Relaxed structures: amorphous Ta94Ti6 oxide

A learned potential made each cell by melting and quenching, and DFT then relaxed it at 0 K.

A cell of the glass, with its volume free (O72Ta28Ti), relaxed in r2SCAN+rVV10:
101
Lattice="11.0317 0 0 0 11.0317 0 0 0 11.0317" pbc="T T T"
O 7.656 0.319 0.106
O 2.351 5.636 0.18
Ta 10.927 1.152 0.398
O 0.533 3.1 0.544
Ta 3.933 4.402 0.887
O 8.794 4.175 1.06
O 10.181 10.566 1.193
O 1.717 0.994 1.339
Ta 8.263 9.948 1.272
O 5.659 4.05 1.42
Ta 2.45 7.397 1.436
O 7.031 6.289 1.513
O 4.195 6.31 1.574
O 1.571 9.292 1.575
Ta 3.112 10.667 1.576
O 4.918 0.471 1.726
Ta 5.757 7.66 1.657
O 3.876 8.753 1.861
O 6.635 9.298 2.02
O 0.632 7.115 2.088
O 2.898 3.593 2.238
Ta 7.37 4.47 2.21
O 10.299 1.906 2.345
Ta 1.095 3.025 2.393
O 9.218 8.651 2.507
O 7.107 2.467 2.556
Ta 10.992 8.979 2.763
O 8.032 0.259 2.884
Ta 5.975 0.956 3.192
O 0.636 4.639 3.18
O 3.084 10.911 3.435
O 2.558 6.922 3.546
Ta 8.85 1.901 3.588
O 5.494 7.415 3.648
O 8.874 3.81 3.67
O 1.369 1.93 3.916
O 6.974 5.278 3.929
O 9.676 6.332 3.904
O 10.881 10.544 3.851
O 4.625 2.003 3.965
Ta 0.542 6.198 4.292
O 0.427 8.105 4.434
O 4.022 4.961 4.52
O 5.867 10.545 4.483
Ti 2.99 1.31 4.577
Ta 4.108 6.983 4.705
O 7.191 1.759 4.942
Ta 8.496 5.33 5.055
O 9.772 1.658 5.241
Ta 10.945 0.226 5.617
O 4.091 8.659 5.621
O 1.832 11.001 5.606
O 10.52 5.174 5.791
O 2.657 2.788 5.906
O 1.844 5.667 5.927
O 3.985 0.608 6.138
Ta 3.51 4.356 6.204
O 7.656 6.593 6.22
Ta 5.255 10.17 6.219
O 7.96 3.93 6.286
O 4.874 6.148 6.447
O 10.198 9.884 6.606
Ta 6.906 2.419 6.699
O 6.432 8.826 7.027
O 5.163 3.329 7.081
O 6.39 0.442 7.211
O 0.526 0.877 7.447
Ta 6.304 7.061 7.445
Ta 2.472 0.217 7.461
Ta 0.278 5.525 7.563
O 4.041 10.032 7.939
O 9.912 6.638 7.962
O 8.091 1.984 8.06
O 1.596 9.688 8.097
O 3.099 4.564 8.157
O 3.087 1.694 8.511
O 1.592 6.6 8.466
Ta 10.766 10.184 8.516
O 4.5 7.403 8.629
O 10.976 4.177 8.765
O 8.901 10.658 8.818
O 7.368 6.948 8.977
Ta 4.295 3.007 9.127
Ta 7.321 0.579 9.242
O 5.856 2.051 9.417
O 8.17 4.335 9.368
Ta 3.142 6.252 9.453
O 10.542 8.58 9.458
O 6.095 10.157 9.461
Ta 9.139 7.301 9.731
Ta 4.484 9.22 9.701
O 0.491 0.225 9.942
O 4.584 4.938 10.007
Ta 9.597 4.01 10.303
O 9.554 2.044 10.461
O 2.907 7.921 10.54
O 9.979 6.004 10.688
O 3.532 10.479 10.689
O 3.569 2.826 10.853
O 5.521 8.093 10.884
O 8.409 8.576 10.976
